Relaxed surfaces of Fe5Co3Ni2 (P2/m)

Miller indices refer to the conventional cell with roughly a = 4.1 Å, b = 2.8 Å, c = 10.1 Å, beta = 97.4°. A slab's termination, or an adsorbate's site, needn't be the most stable one. Unless it was free, the lattice is the bulk crystal's, which may come from another functional.

A (001) slab (6 Co, 10 Fe and 4 Ni atoms, net moment 44.6 μB), relaxed in r2SCAN:
20
Lattice="2.7831 0 0 0 4.0701 0 0 0 32.4413" pbc="T T F"
Fe 0 0.005 7.081
Ni 1.392 2.04 7.261
Co 1.392 0.007 9.125
Fe 0 2.041 9.181
Fe 0 0.007 11.177
Co 1.392 2.042 11.172
Co 1.392 0.005 13.203
Fe 0 2.042 13.169
Ni 1.392 2.071 15.145
Fe 0 0.07 15.277
Fe 0 2.675 17.164
Ni 1.392 0.675 17.297
Co 1.392 2.74 19.238
Fe 0 0.704 19.272
Co 1.392 0.703 21.269
Fe 0 2.739 21.264
Fe 0 0.704 23.261
Co 1.392 2.738 23.316
Ni 1.392 0.706 25.181
Fe 0 2.74 25.36

A (112) slab (18 Co, 30 Fe and 12 Ni atoms, net moment 131.1 μB), relaxed in r2SCAN:
60
Lattice="4.9306 0 0 -2.8824 11.4202 0 0 0 24.6022" pbc="T T F"
Fe 1.827 7.949 7.014
Fe 3.387 5.635 7.115
Fe 0.295 10.257 7.166
Fe 1.614 1.086 7.255
Fe 0.013 3.382 7.251
Co 0.907 5.702 7.326
Ni -0.631 7.973 7.344
Co 4.076 1.067 7.383
Co 2.48 3.378 7.357
Ni -2.142 10.192 7.411
Ni 2.598 6.88 9.01
Ni 1.171 9.069 9.133
Co -0.824 4.565 9.235
Fe 1.656 4.557 9.233
Co 0.806 2.239 9.272
Fe 3.258 2.246 9.267
Fe 0.146 6.808 9.276
Fe -1.31 9.044 9.348
Co -0.453 11.329 9.281
Fe 2.005 11.38 9.304
Fe -0.043 3.365 11.238
Fe 3.17 5.783 11.202
Fe 1.912 7.853 11.242
Fe 1.618 1.098 11.293
Co 4.066 1.09 11.304
Co 2.42 3.424 11.28
Ni 0.684 5.601 11.27
Co -2.096 10.196 11.318
Fe 0.392 10.172 11.296
Ni -0.511 7.905 11.456
Ni -0.801 4.59 13.146
Co 0.785 2.299 13.284
Fe 3.227 2.323 13.306
Ni 2.935 6.894 13.332
Co 1.199 9.071 13.322
Co -0.447 11.405 13.298
Fe 2.001 11.397 13.309
Fe 1.707 4.642 13.36
Fe 0.449 6.712 13.4
Fe -1.268 9.13 13.364
Fe 1.614 1.115 15.298
Co 4.072 1.165 15.321
Fe -0.002 3.451 15.254
Fe 3.473 5.687 15.326
Fe 0.361 10.249 15.335
Co -2.117 10.256 15.331
Co -0.488 7.93 15.367
Fe 1.963 7.938 15.369
Ni 2.448 3.426 15.47
Ni 1.021 5.615 15.592
Co 2.425 0.008 17.219
Ni 0.83 2.303 17.191
Co 1.139 9.117 17.246
Ni -0.68 4.521 17.258
Co 2.713 6.793 17.276
Fe 2.005 11.409 17.347
Fe 3.324 2.238 17.437
Fe -1.325 9.112 17.352
Fe 0.232 6.86 17.487
Fe 1.792 4.546 17.588

A (20-1) slab (18 Co, 30 Fe and 12 Ni atoms, net moment 132.4 μB), relaxed in r2SCAN:
60
Lattice="2.7831 0 0 0 20.2368 0 0 0 24.7731" pbc="T T F"
Fe 0 16.09 7.077
Fe 0 8.058 7.232
Fe 0 3.894 7.274
Ni 1.392 5.976 7.312
Co 1.392 18.118 7.311
Fe 0 20.17 7.319
Fe 0 12.065 7.44
Co 1.392 1.943 7.547
Co 1.392 10.041 7.481
Ni 1.392 14.088 7.538
Ni 1.392 16.126 9.084
Fe 0 5.929 9.193
Fe 0 18.093 9.227
Co 1.392 7.935 9.274
Ni 1.392 3.906 9.413
Fe 0 9.977 9.378
Co 1.392 20.084 9.351
Fe 0 1.86 9.458
Co 1.392 12.007 9.484
Fe 0 14.066 9.502
Fe 0 15.844 11.144
Ni 1.392 5.877 11.164
Co 1.392 17.913 11.249
Fe 0 7.854 11.302
Co 1.392 9.841 11.405
Fe 0 19.944 11.357
Co 1.392 1.75 11.479
Fe 0 3.827 11.513
Fe 0 11.84 11.507
Ni 1.392 13.809 11.606
Ni 1.392 15.832 13.168
Fe 0 5.577 13.26
Co 1.392 7.654 13.294
Fe 0 17.801 13.266
Fe 0 9.697 13.417
Co 1.392 19.8 13.368
Fe 0 1.55 13.471
Co 1.392 11.728 13.524
Ni 1.392 3.527 13.609
Fe 0 13.797 13.629
Fe 0 7.544 15.315
Fe 0 15.575 15.271
Co 1.392 17.635 15.289
Ni 1.392 5.498 15.36
Co 1.392 9.557 15.422
Fe 0 19.664 15.396
Co 1.392 1.47 15.499
Fe 0 11.548 15.547
Fe 0 3.476 15.58
Ni 1.392 13.515 15.689
Co 1.392 7.462 17.227
Ni 1.392 15.553 17.235
Fe 0 17.576 17.333
Co 1.392 19.6 17.292
Fe 0 1.347 17.541
Ni 1.392 3.429 17.461
Fe 0 5.51 17.499
Fe 0 9.471 17.454
Co 1.392 11.523 17.462
Fe 0 13.551 17.696

A (100) slab (9 Co, 15 Fe and 6 Ni atoms, net moment 66 μB), relaxed in r2SCAN with the first 10 atoms held:
30
Lattice="2.7831 0 0 0 10.18 0 0 0 25.3867" pbc="T T F"
Ni 1.392 4.196 11.105
Fe 0 2.244 11.397
Co 1.392 0.265 11.659
Fe 0 8.466 11.921
Ni 1.392 6.514 12.212
Fe 0 4.589 13.072
Co 1.392 2.542 13.412
Fe 0 0.53 13.677
Co 1.392 8.697 13.941
Fe 0 6.65 14.281
Ni 1.392 3.619 7.184
Fe 0 1.657 7.359
Co 1.392 9.905 7.767
Fe 0 7.926 7.908
Ni 1.392 5.953 8.181
Fe 0 4.042 9.029
Co 1.392 2.007 9.386
Fe 0 10.172 9.653
Co 1.392 8.154 9.918
Fe 0 6.119 10.202
Ni 1.392 4.751 15.151
Fe 0 2.785 15.441
Co 1.392 0.794 15.667
Fe 0 8.981 15.94
Ni 1.392 6.986 16.322
Fe 0 5.08 17.183
Co 1.392 3.063 17.352
Fe 0 1.056 17.675
Co 1.392 9.239 17.838
Fe 0 7.316 18.323
